Relaxed structures: C2/m CuAl(11-2) on I4/mmm Ba2ZnN2(110)

2 cells of CuAl(11-2) on 3 of Ba2ZnN2(110), with [021] along [3-3-1]; the film is strained by +3.0% and +2.5% in the plane and −1.9% along its normal. The learned potential PET-MAD placed the film on the substrate, for up to three pairs of terminations. DFT then relaxed up to 6 Å on each side of the interface, with the rest of the substrate held and the rest of the film rigid, and the same atoms of each slab alone.

The strained slab of C2/m CuAl(11-2) alone (50 Al and 50 Cu atoms), relaxed in r2SCAN+rVV10:
100
Lattice="-8.7945 -6.4571 0 8.7945 -6.4571 0 0 0 25.6" pbc="T T F"
Cu -1.607 -8.324 6.945
Cu -1.68 -1.489 6.972
Cu -0.284 -10.396 7.604
Al -1.535 -6.182 7.896
Cu -7.711 -6.005 8.04
Cu 1.074 -6.038 8.165
Al 7.373 -5.95 8.229
Cu -3.641 -7.476 8.316
Cu 5.14 -7.414 8.338
Al -5.173 -5.472 8.335
Al 3.571 -5.478 8.343
Al -6.213 -7.894 8.354
Al 2.586 -7.939 8.362
Cu 0.131 -8.265 8.684
Al -2.241 -3.03 8.732
Cu 0.081 -1.779 8.669
Al -2.262 -9.611 8.79
Al 1.599 -3.822 9.056
Al 1.567 -10.395 9.188
Cu 4.087 -9.629 9.242
Cu 4.074 -3.16 9.235
Cu -0.592 -4.698 9.498
Cu -3.139 -5.232 9.702
Cu 5.548 -5.264 9.795
Cu -1.835 -7.365 10.304
Cu 6.952 -7.327 10.345
Al -8.046 -6.601 10.445
Al 0.722 -6.684 10.527
Al 4.412 -7.365 10.711
Al -4.368 -7.342 10.69
Cu 2.248 -8.736 10.893
Cu 2.238 -2.249 10.892
Al -0.385 -9.206 10.955
Al -0.372 -2.676 10.988
Cu -2.956 -9.604 11.197
Cu -2.966 -3.122 11.185
Al -5.12 -4.545 11.275
Al 3.61 -4.502 11.273
Al -1.492 -11.764 11.665
Cu 1.098 -10.963 11.704
Al -1.557 -5.341 11.731
Cu 1.065 -4.512 11.665
Cu -6.233 -6.584 12.27
Cu 2.548 -6.579 12.269
Cu -4.823 -8.683 12.814
Cu 3.972 -8.683 12.814
Al -2.227 -7.892 12.855
Al 6.568 -7.892 12.855
Al 1.408 -8.643 13.226
Al 1.408 -2.186 13.226
Cu -0.775 -10.051 13.334
Cu -0.775 -3.594 13.334
Al -3.373 -4.028 13.488
Al 5.422 -4.028 13.488
Cu -5.972 -4.462 13.643
Cu 2.822 -4.462 13.643
Al 0.64 -12.329 13.751
Al 0.64 -5.872 13.751
Al -4.482 -6.642 14.104
Al 4.313 -6.642 14.104
Cu -1.906 -5.833 14.158
Cu 6.889 -5.833 14.158
Cu -0.491 -7.939 14.651
Cu -0.491 -1.482 14.651
Cu 0.983 -10.058 15.254
Al 3.535 -9.21 15.303
Cu 0.983 -3.6 15.254
Al 3.535 -2.753 15.303
Al -1.57 -10.017 15.713
Cu -3.784 -4.945 15.743
Cu 5.011 -4.945 15.743
Al -1.57 -3.559 15.713
Al -6.365 -5.435 15.918
Al 2.429 -5.435 15.918
Cu -0.158 -12.259 16.108
Cu -0.158 -5.802 16.108
Al -2.298 -7.221 16.23
Al 6.497 -7.221 16.23
Cu -4.803 -7.152 16.658
Cu 3.992 -7.152 16.658
Al 0.704 -8.141 16.809
Al 0.704 -1.684 16.809
Cu -3.58 -9.332 17.227
Cu -3.58 -2.875 17.227
Cu -2.103 -4.918 17.731
Cu 6.692 -4.918 17.731
Al 0.7 -10.677 17.868
Al 0.7 -4.22 17.868
Al 2.932 -8.902 18.093
Cu -6.857 -6.457 18.109
Cu 1.938 -6.457 18.109
Al 2.932 -2.445 18.093
Al -4.67 -5.024 18.162
Al 4.125 -5.024 18.162
Al -1.455 -9.057 18.447
Al -1.455 -2.6 18.447
Cu -3.071 -7.082 18.534
Cu 5.724 -7.082 18.534
Al -0.549 -6.574 18.64
Al 8.245 -6.574 18.64
